Relaxed crystal structures

LuTcO5 (I-4), relaxed in r2SCAN+rVV10:
{"group": "I-4", "cell": {"a": 7.226, "c": 4.143}, "sites": [["Lu", "2a", 0, 0, 0], ["Tc", "2c", 0, 0.5, 0.25], ["O", "2b", 0, 0, 0.5], ["O", "8g", 0.0458, 0.3108, 0.0124]]}

LuBiO4 (Cmmm), relaxed in r2SCAN+rVV10:
{"group": "Cmmm", "cell": {"a": 6.877, "b": 7.148, "c": 3.359}, "sites": [["Bi", "2a", 0, 0, 0], ["Lu", "2c", 0.5, 0, 0.5], ["O", "4g", 0.2979, 0, 0], ["O", "4j", 0, 0.1893, 0.5]]}

LuBiO4 (P2/m), relaxed in r2SCAN+rVV10:
{"group": "P2/m", "cell": {"a": 5.858, "b": 3.368, "c": 4.466, "beta": 89.38}, "sites": [["Bi", "1a", 0, 0, 0], ["Lu", "1e", 0.5, 0.5, 0], ["O", "2m", 0.3185, 0, 0.7873], ["O", "2n", 0.1516, 0.5, 0.2305]]}

LuBiO4 (R-3m), no spin, relaxed in r2SCAN+rVV10:
{"group": "R-3m", "cell": {"a": 3.754, "c": 17.825}, "sites": [["Lu", "3a", 0, 0, 0], ["Bi", "3b", 0, 0, 0.5], ["O", "6c", 0, 0, 0.131], ["O", "6c", 0, 0, 0.3804]]}

LuSbO4 (Cmmm), relaxed in r2SCAN+rVV10:
{"group": "Cmmm", "cell": {"a": 6.76, "b": 7.038, "c": 3.208}, "sites": [["Sb", "2a", 0, 0, 0], ["Lu", "2c", 0.5, 0, 0.5], ["O", "4g", 0.2859, 0, 0], ["O", "4j", 0, 0.182, 0.5]]}

LuSbO4 (I-4m2), relaxed in r2SCAN+rVV10:
{"group": "I-4m2", "cell": {"a": 3.963, "c": 10.867}, "sites": [["Lu", "2a", 0, 0, 0], ["Sb", "2c", 0, 0.5, 0.25], ["O", "4e", 0, 0, 0.2166], ["O", "4f", 0, 0.5, 0.0707]]}

LuBiO4 (I-4m2), relaxed in r2SCAN+rVV10:
{"group": "I-4m2", "cell": {"a": 4.117, "c": 11.077}, "sites": [["Lu", "2a", 0, 0, 0], ["Bi", "2c", 0, 0.5, 0.25], ["O", "4e", 0, 0, 0.2063], ["O", "4f", 0, 0.5, 0.062]]}

LuAuO4 (Cmmm), relaxed in r2SCAN+rVV10:
{"group": "Cmmm", "cell": {"a": 6.714, "b": 6.925, "c": 3.254}, "sites": [["Au", "2a", 0, 0, 0], ["Lu", "2c", 0.5, 0, 0.5], ["O", "4g", 0.2932, 0, 0], ["O", "4j", 0, 0.1761, 0.5]]}

LuNbO4 (Cmm2), relaxed in r2SCAN+rVV10:
{"group": "Cmm2", "cell": {"a": 6.703, "b": 7.07, "c": 3.275}, "sites": [["Nb", "2a", 0, 0, 0.04], ["Lu", "2b", 0, 0.5, 0.4411], ["O", "4d", 0.2845, 0, -0.0627], ["O", "4e", 0, 0.1856, 0.4473]]}
